Relaxed surfaces of Mo2SSe3 (P-6m2)

Miller indices refer to the conventional cell with roughly a = 3.3 Å, c = 25.9 Å. A slab's termination, or an adsorbate's site, needn't be the most stable one. Unless it was free, the lattice is the bulk crystal's, which may come from another functional.

A (0001) slab (4 Mo, 2 S and 6 Se atoms), relaxed in r2SCAN+rVV10 with the first 6 atoms held:
12
Lattice="3.2704 0 0 -1.6352 2.8322 0 0 0 37.208" pbc="T T F"
Se 0 1.888 13.87
Mo 1.635 0.944 15.54
Se 0 1.888 17.209
S 1.635 0.944 20.368
Mo 0 1.888 21.894
S 1.635 0.944 23.421
Se 1.635 0.944 7.287
Mo 0 1.888 8.954
Se 1.635 0.944 10.624
Se 0 1.888 26.584
Mo 1.635 0.944 28.253
Se 0 1.888 29.921

A (1 1 -2 16) slab (40 Mo, 20 S and 60 Se atoms), relaxed in r2SCAN+rVV10:
120
Lattice="5.6644 0 0 0 36.793 0 0 0 25.1625" pbc="T T F"
Se 4.865 8.312 6.136
Se 0.818 17.651 6.119
Se 4.867 26.945 6.065
S 0.717 35.812 6.576
Se 0.931 13.862 7.241
Se 4.752 23.182 7.212
Se 4.749 4.531 7.268
Mo 1.72 16.157 7.53
Mo 3.964 25.476 7.501
Mo 3.96 6.826 7.555
S 0.907 32.225 7.598
Mo 1.682 34.41 7.825
Se 1.817 26.419 7.941
Se 1.814 7.769 8
Se 3.867 17.099 7.976
S 3.772 35.192 8.227
Se 1.911 21.965 8.439
Se 1.909 3.314 8.5
Se 3.771 12.643 8.471
Mo 4.742 14.937 8.641
Mo 0.94 24.26 8.611
Mo 0.937 5.608 8.668
S 3.746 31.047 8.722
Mo 4.726 33.2 8.88
Se 0.953 11.474 9.647
Mo 1.9 13.83 9.65
Se 4.729 20.795 9.615
Mo 3.782 23.151 9.62
Se 4.727 2.145 9.677
Mo 3.78 4.502 9.677
Se 4.758 6.933 9.808
Se 0.922 16.26 9.783
Se 4.762 25.583 9.754
S 0.923 29.905 9.827
Mo 1.892 32.114 9.854
S 0.874 34.401 9.957
Se 1.907 0.932 10.845
Se 3.773 10.259 10.812
Mo 4.698 12.603 10.834
Se 1.908 19.581 10.781
Mo 0.984 21.924 10.802
Mo 0.982 3.276 10.863
Se 1.91 5.633 10.936
Se 3.77 14.96 10.91
Se 1.912 24.281 10.88
S 3.739 28.738 10.918
Mo 4.69 30.938 10.948
S 3.755 33.157 11.02
Se 4.727 18.417 11.939
Mo 3.791 2.108 12.034
Se 4.737 4.447 12.024
Se 0.953 9.094 11.969
Mo 1.889 11.432 12.004
Se 0.944 13.772 11.997
Mo 3.792 20.755 11.971
Se 4.739 23.094 11.965
S 0.92 27.611 12.001
Mo 1.87 29.811 12.04
Se 4.728 36.563 12.002
S 0.916 32.011 12.053
Se 1.904 17.231 13.139
Mo 0.959 19.57 13.128
S 3.748 26.459 13.109
Mo 4.702 28.659 13.122
Mo 0.96 0.922 13.191
Se 1.895 3.261 13.223
Se 3.776 7.906 13.166
Mo 4.721 10.245 13.159
Se 3.785 12.584 13.194
Se 1.896 21.907 13.161
S 3.752 30.86 13.162
Se 1.907 35.376 13.198
S 0.922 25.313 14.143
Se 4.742 16.044 14.226
Mo 1.857 27.533 14.214
S 0.907 29.732 14.244
Se 0.938 6.717 14.252
Mo 1.866 9.075 14.328
Mo 3.815 18.402 14.299
Se 4.739 20.746 14.318
Se 4.744 34.189 14.282
Se 4.74 2.097 14.382
Se 0.94 11.418 14.35
Mo 3.816 36.546 14.36
S 3.706 24.069 15.206
Mo 4.724 26.356 15.308
S 3.756 28.565 15.335
Se 3.754 5.417 15.38
Se 1.926 14.744 15.355
Se 1.93 32.887 15.408
Se 1.897 0.882 15.548
Mo 4.732 7.848 15.513
Se 3.785 10.203 15.516
Mo 0.948 17.176 15.485
Se 1.895 19.532 15.485
Mo 0.949 35.319 15.543
Mo 1.893 25.27 16.283
S 0.914 27.423 16.441
Mo 1.91 6.74 16.521
Mo 3.769 16.069 16.495
Mo 3.772 34.211 16.551
Se 0.939 9.034 16.692
Se 4.741 18.364 16.663
Se 4.743 36.505 16.723
S 0.94 23.279 16.935
Se 1.035 4.578 17.186
Se 4.646 13.908 17.163
Se 4.649 32.051 17.221
Mo 4.514 24.06 17.338
Mo 4.552 5.52 17.633
Mo 1.128 14.851 17.608
S 3.739 26.245 17.565
Mo 1.131 32.994 17.662
Se 3.763 7.815 17.922
Se 1.916 17.147 17.894
Se 1.919 35.289 17.95
S 3.549 22.658 18.587
Se 3.651 4.026 19.044
Se 2.032 13.366 19.026
Se 2.035 31.525 19.097

A (0001) slab (4 Mo, 2 S and 6 Se atoms), relaxed in r2SCAN+rVV10 with the first 6 atoms held:
12
Lattice="3.2704 0 0 -1.6352 2.8322 0 0 0 37.2907" pbc="T T F"
Se 0 1.888 13.502
Mo 1.635 0.944 15.171
Se 0 1.888 16.84
Se 1.635 0.944 20.082
Mo 0 1.888 21.751
Se 1.635 0.944 23.421
S 1.635 0.944 7.278
Mo 0 1.888 8.803
S 1.635 0.944 10.33
Se 0 1.888 26.671
Mo 1.635 0.944 28.341
Se 0 1.888 30.009

A (1 0 -1 10) slab (24 Mo, 12 S and 36 Se atoms), relaxed in r2SCAN+rVV10 with the first 24 atoms held:
72
Lattice="3.2704 0 0 0 38.3585 0 0 0 25.0872" pbc="T T F"
Se 0 2.021 11.11
S 1.635 21.297 11.216
Se 0 30.365 11.345
Mo 0 32.885 11.304
Se 1.635 11.338 11.512
Mo 1.635 13.858 11.471
S 0 25.447 11.56
Mo 1.635 3.844 11.706
Se 1.635 6.364 11.665
Mo 0 23.023 11.706
Se 1.635 34.708 11.9
Se 0 15.681 12.067
Se 1.635 38.288 13.02
S 0 19.205 13.126
Mo 1.635 30.794 13.214
Se 1.635 28.274 13.255
Se 0 9.247 13.422
Mo 0 11.767 13.381
S 1.635 23.356 13.47
Mo 0 1.753 13.616
Se 0 4.273 13.575
Mo 1.635 20.932 13.616
Se 0 32.617 13.81
Se 1.635 13.59 13.977
Se 1.635 9.895 6.556
S 0 28.577 6.617
Se 1.635 0.458 7.207
Se 0 6.354 7.218
Se 0 19.769 7.336
S 1.635 25.328 7.395
Se 0 34.66 7.452
Se 1.635 15.627 7.618
Mo 0 37.085 7.715
Mo 1.635 18.049 7.881
Mo 1.635 8.099 7.969
Mo 0 26.993 8.007
Se 1.635 4.158 9.19
S 0 23.301 9.326
Se 1.635 32.496 9.417
Mo 1.635 35.025 9.384
Se 0 13.467 9.584
Mo 0 15.994 9.551
S 1.635 27.473 9.703
Mo 0 5.98 9.79
Se 0 8.574 9.791
Mo 1.635 25.008 9.842
Se 0 36.903 10.072
Se 1.635 17.877 10.237
S 1.635 17.179 14.942
Se 0 36.094 14.852
Se 0 26.062 15.122
Mo 0 28.657 15.132
Se 1.635 7.036 15.296
Mo 1.635 9.63 15.298
S 0 21.339 15.359
Se 1.635 2.143 15.504
Mo 0 18.951 15.502
Mo 1.635 37.974 15.537
Se 1.635 30.48 15.731
Se 0 11.453 15.897
Mo 1.635 26.538 16.945
Mo 0 7.511 17.118
Mo 1.635 16.986 17.185
Mo 0 35.912 17.209
S 1.635 19.297 17.295
Se 0 38.338 17.47
S 0 15.419 17.664
Se 0 28.279 17.703
Se 1.635 34.179 17.71
Se 1.635 9.255 17.869
Se 1.635 24.737 18.353
Se 0 5.715 18.532

A (10-12) slab (40 Mo, 20 S and 60 Se atoms), relaxed in r2SCAN+rVV10 with the first 44 atoms held:
120
Lattice="6.5407 0 0 0 26.4823 0 0 0 28.4439" pbc="T T F"
Se 1.635 9.995 12.14
Se 4.906 9.995 12.14
S 0 23.376 12.17
S 3.27 23.376 12.17
Se 1.635 3.163 12.577
Se 4.906 3.163 12.577
Se 0 16.625 12.625
Se 3.27 16.625 12.625
S 0 26.358 12.823
S 3.27 26.358 12.823
Se 1.635 13.257 12.854
Se 4.906 13.257 12.854
Se 1.635 6.425 13.291
Se 4.906 6.425 13.291
Se 0 19.886 13.339
Se 3.27 19.886 13.339
Mo 0 4.592 13.856
Mo 3.27 4.592 13.856
Mo 1.635 18.054 13.904
Mo 4.906 18.054 13.904
Mo 1.635 11.222 14.341
Mo 4.906 11.222 14.341
Mo 0 24.463 14.341
Mo 3.27 24.463 14.341
Se 0 9.389 14.906
Se 3.27 9.389 14.906
S 1.635 22.77 14.937
S 4.906 22.77 14.937
Se 0 2.557 15.343
Se 3.27 2.557 15.343
Se 1.635 16.019 15.392
Se 4.906 16.019 15.392
Se 0 12.651 15.621
Se 3.27 12.651 15.621
S 1.635 25.752 15.59
S 4.906 25.752 15.59
Se 0 5.819 16.058
Se 3.27 5.819 16.058
Se 1.635 19.28 16.106
Se 4.906 19.28 16.106
Mo 1.635 3.986 16.623
Mo 4.906 3.986 16.623
Mo 0 17.448 16.671
Mo 3.27 17.448 16.671
Se 4.907 5.752 6.544
Se 0.002 19.232 6.608
Se 3.271 12.911 6.879
S 4.907 26.082 7.187
Se 1.638 6.975 7.398
Se 3.273 20.484 7.475
Mo 3.491 5.795 8.514
Mo 6.322 5.799 8.514
Mo 1.426 19.28 8.57
Mo 5.117 19.277 8.569
Mo 1.859 12.433 8.838
Mo 4.682 12.433 8.839
Mo 3.498 25.639 9.007
Mo 6.313 25.638 9.008
Se 0.001 10.727 9.189
Se 3.268 10.49 9.401
S 1.636 24.059 9.353
S 4.903 23.839 9.567
Se 0.007 3.74 9.724
Se 3.263 3.74 9.728
Se 1.644 17.212 9.764
Se 4.896 17.211 9.769
Se 0 13.826 9.878
S 1.635 0.435 9.988
Se 3.27 13.947 10.177
S 4.906 0.543 10.282
Se 3.302 7.108 10.521
Se 6.508 7.119 10.516
Se 1.602 20.586 10.579
Se 4.938 20.573 10.586
Mo 1.633 5.215 11.053
Mo 4.908 5.191 11.076
Mo 0.003 18.654 11.123
Mo 3.268 18.678 11.103
Mo 0 11.833 11.54
Mo 3.27 11.83 11.548
Mo 1.635 25.063 11.598
Mo 4.906 25.054 11.635
Mo 4.904 23.881 17.033
Mo 0.002 10.607 17.142
Mo 3.268 10.618 17.105
Mo 1.634 23.865 17.062
S 0.004 22.171 17.622
S 3.265 22.172 17.638
Se 4.916 8.765 17.68
Se 1.639 8.765 17.753
Se 4.904 1.864 18.071
Se 6.538 15.323 18.119
Se 1.636 1.998 18.224
Se 3.273 15.454 18.272
S 0.009 25.178 18.278
S 3.256 25.186 18.266
Se 1.622 12.047 18.414
Se 4.9 12.006 18.482
Se 4.908 5.291 18.845
Se 1.634 5.103 18.923
Se 0.009 18.75 18.89
Se 3.266 18.563 18.968
Mo 3.478 3.357 19.44
Mo 6.334 3.352 19.439
Mo 1.43 16.809 19.486
Mo 5.114 16.818 19.487
Mo 3.364 23.325 19.718
Mo 6.433 23.295 19.712
Mo 4.89 9.929 19.863
Mo 1.649 10.049 19.886
S 4.902 21.599 20.173
Se 3.294 8.205 20.501
S 4.895 24.634 20.885
S 1.63 22.773 21.105
Se 1.636 2.979 21.158
Se 3.244 11.373 21.173
Se 3.272 16.449 21.208
Se 4.905 2.859 21.37
Se 6.54 16.32 21.418
Se 0.002 9.542 21.586

A (10-12) slab (40 Mo, 20 S and 60 Se atoms), relaxed in r2SCAN+rVV10 with the first 44 atoms held:
120
Lattice="6.5407 0 0 0 26.4823 0 0 0 28.4439" pbc="T T F"
Se 1.635 9.995 12.14
Se 4.906 9.995 12.14
S 0 23.376 12.17
S 3.27 23.376 12.17
Se 1.635 3.163 12.577
Se 4.906 3.163 12.577
Se 0 16.625 12.625
Se 3.27 16.625 12.625
S 0 26.358 12.823
S 3.27 26.358 12.823
Se 1.635 13.257 12.854
Se 4.906 13.257 12.854
Se 1.635 6.425 13.291
Se 4.906 6.425 13.291
Se 0 19.886 13.339
Se 3.27 19.886 13.339
Mo 0 4.592 13.856
Mo 3.27 4.592 13.856
Mo 1.635 18.054 13.904
Mo 4.906 18.054 13.904
Mo 1.635 11.222 14.341
Mo 4.906 11.222 14.341
Mo 0 24.463 14.341
Mo 3.27 24.463 14.341
Se 0 9.389 14.906
Se 3.27 9.389 14.906
S 1.635 22.77 14.937
S 4.906 22.77 14.937
Se 0 2.557 15.343
Se 3.27 2.557 15.343
Se 1.635 16.019 15.392
Se 4.906 16.019 15.392
Se 0 12.651 15.621
Se 3.27 12.651 15.621
S 1.635 25.752 15.59
S 4.906 25.752 15.59
Se 0 5.819 16.058
Se 3.27 5.819 16.058
Se 1.635 19.28 16.106
Se 4.906 19.28 16.106
Mo 1.635 3.986 16.623
Mo 4.906 3.986 16.623
Mo 0 17.448 16.671
Mo 3.27 17.448 16.671
Se 4.908 5.812 6.529
Se 0.002 19.299 6.589
Se 3.271 12.903 6.891
S 4.905 26.081 7.189
Se 1.639 6.957 7.383
Se 3.274 20.46 7.457
Mo 3.503 5.799 8.51
Mo 6.312 5.801 8.509
Mo 1.412 19.282 8.564
Mo 5.132 19.279 8.565
Mo 1.86 12.43 8.848
Mo 4.68 12.429 8.849
Mo 3.499 25.64 9.008
Mo 6.312 25.639 9.009
Se 0 10.722 9.189
Se 3.269 10.483 9.401
S 1.636 24.059 9.352
S 4.904 23.837 9.565
Se 0.006 3.743 9.72
Se 3.265 3.742 9.723
Se 1.642 17.214 9.76
Se 4.899 17.214 9.763
Se 0 13.828 9.88
S 1.635 0.437 9.989
Se 3.27 13.953 10.18
S 4.905 0.548 10.283
Se 3.302 7.105 10.519
Se 6.51 7.117 10.512
Se 1.603 20.584 10.575
Se 4.937 20.57 10.583
Mo 1.634 5.215 11.054
Mo 4.908 5.192 11.079
Mo 0.003 18.654 11.127
Mo 3.268 18.677 11.103
Mo 0 11.833 11.541
Mo 3.27 11.831 11.542
Mo 1.635 25.063 11.6
Mo 4.906 25.055 11.631
Mo 4.904 23.877 17.031
Mo 0.001 10.606 17.142
Mo 3.269 10.617 17.103
Mo 1.635 23.867 17.063
S 0.005 22.174 17.625
S 3.263 22.172 17.637
Se 1.639 8.766 17.748
Se 4.914 8.765 17.686
Se 4.904 1.866 18.074
Se 6.538 15.325 18.121
Se 1.636 1.997 18.221
Se 3.273 15.454 18.269
S 0.006 25.175 18.281
S 3.259 25.181 18.272
Se 1.625 12.04 18.422
Se 4.901 12.005 18.479
Se 4.908 5.285 18.847
Se 1.634 5.105 18.922
Se 0.007 18.745 18.892
Se 3.268 18.564 18.968
Mo 6.341 3.349 19.441
Mo 3.471 3.355 19.441
Mo 1.435 16.807 19.487
Mo 5.109 16.815 19.489
Mo 3.359 23.31 19.722
Mo 6.444 23.289 19.718
Mo 4.89 9.933 19.871
Mo 1.653 10.036 19.889
S 4.904 21.616 20.233
Se 3.294 8.196 20.499
S 4.899 24.66 20.85
Se 1.635 2.957 21.157
Se 3.249 11.363 21.183
Se 3.271 16.421 21.204
S 1.632 22.948 21.188
Se 4.904 2.883 21.373
Se 6.54 16.346 21.422
Se 0.005 9.514 21.584
